Relaxed structures from a DFT study of gaseous Co(CO)3(NO); name: tricarbonyl(nitrosyl)cobalt

They can include metastable forms and fragments. An ion may have rearranged or come apart. Learned potentials proposed many of the starting structures.

The neutral form of Co(CO)3(NO) (3 C, 1 Co, 1 N and 4 O atoms, singlet), relaxed in ωB97X-D3(BJ):
9
pbc="F F F"
Co 0.043 0.138 0.128
C 1.481 -0.617 -0.751
O 2.386 -1.057 -1.271
C -1.044 0.642 -1.276
O -1.714 0.986 -2.122
C -0.832 -1.348 0.785
O -1.367 -2.243 1.227
N 0.402 1.337 1.252
O 0.644 2.163 2.027

The cation of Co(CO)3(NO) (3 C, 1 Co, 1 N and 4 O atoms, charge +1, doublet), relaxed in ωB97X-D3(BJ):
9
pbc="F F F"
Co 0.229 -0.294 0.045
C 1.055 0.919 1.364
O 1.536 1.622 2.088
C -0.732 1.088 -1.023
O -1.283 1.875 -1.596
C -1.322 -1.013 1.03
O -2.212 -1.432 1.561
N 1.098 -1.129 -1.307
O 1.631 -1.636 -2.161

The anion of Co(CO)3(NO) (3 C, 1 Co, 1 N and 4 O atoms, charge -1, doublet), relaxed in ωB97X-D3(BJ):
9
pbc="F F F"
Co -0.037 0.128 -0.022
C 1.424 -0.583 -0.708
O 2.382 -1.054 -1.148
C -1.081 0.652 -1.371
O -1.754 0.856 -2.288
C -0.735 -1.229 0.863
O -1.185 -2.13 1.428
N 0.271 1.519 1.094
O 0.715 1.841 2.152
